Relaxed structures: Cu3AlTe4

In Cu3AlTe4, a fraction x of the Cu atoms was replaced by Ni. Every composition used one cell of 8 atoms with 3 of these sites, and the atoms and the lattice relaxed.

Cu3AlTe4 (I-42m), relaxed in BEEF-vdW (VASP):
{"group": "I-42m", "cell": {"a": 6.011, "c": 12.211}, "sites": [["Al", "2b", 0, 0, 0.5], ["Cu", "2a", 0, 0, 0], ["Cu", "4d", 0, 0.5, 0.25], ["Te", "8i", 0.2452, 0.2452, 0.8731]]}

Cu2NiAlTe4 (I-42m), relaxed in PBEsol (VASP):
{"group": "I-42m", "cell": {"a": 5.842, "c": 11.735}, "sites": [["Al", "2b", 0, 0, 0.5], ["Cu", "4d", 0, 0.5, 0.25], ["Ni", "2a", 0, 0, 0], ["Te", "8i", 0.2349, 0.2349, 0.8731]]}

Cu2NiAlTe4 (I-42m), relaxed in BEEF-vdW (VASP):
{"group": "I-42m", "cell": {"a": 5.987, "c": 12.037}, "sites": [["Al", "2b", 0, 0, 0.5], ["Cu", "4d", 0, 0.5, 0.25], ["Ni", "2a", 0, 0, 0], ["Te", "8i", 0.2385, 0.2385, 0.8753]]}

CuNi2AlTe4 (I-4), relaxed in PBEsol (VASP):
{"group": "I-4", "cell": {"a": 5.802, "c": 11.63}, "sites": [["Al", "2b", 0, 0, 0.5], ["Cu", "2c", 0, 0.5, 0.25], ["Ni", "2a", 0, 0, 0], ["Ni", "2d", 0, 0.5, 0.75], ["Te", "8g", 0.228, 0.2406, 0.8705]]}

CuNi2AlTe4 (I-4), relaxed in BEEF-vdW (VASP):
{"group": "I-4", "cell": {"a": 5.941, "c": 11.931}, "sites": [["Al", "2b", 0, 0, 0.5], ["Cu", "2c", 0, 0.5, 0.25], ["Ni", "2a", 0, 0, 0], ["Ni", "2d", 0, 0.5, 0.75], ["Te", "8g", 0.2307, 0.2446, 0.8725]]}

Ni3AlTe4 (I-42m), relaxed in PBEsol (VASP):
{"group": "I-42m", "cell": {"a": 5.753, "c": 11.546}, "sites": [["Al", "2b", 0, 0, 0.5], ["Ni", "2a", 0, 0, 0], ["Ni", "4d", 0, 0.5, 0.25], ["Te", "8i", 0.2335, 0.2335, 0.867]]}

Ni3AlTe4 (I-42m), relaxed in BEEF-vdW (VASP):
{"group": "I-42m", "cell": {"a": 5.884, "c": 11.835}, "sites": [["Al", "2b", 0, 0, 0.5], ["Ni", "2a", 0, 0, 0], ["Ni", "4d", 0, 0.5, 0.25], ["Te", "8i", 0.2369, 0.2369, 0.8689]]}
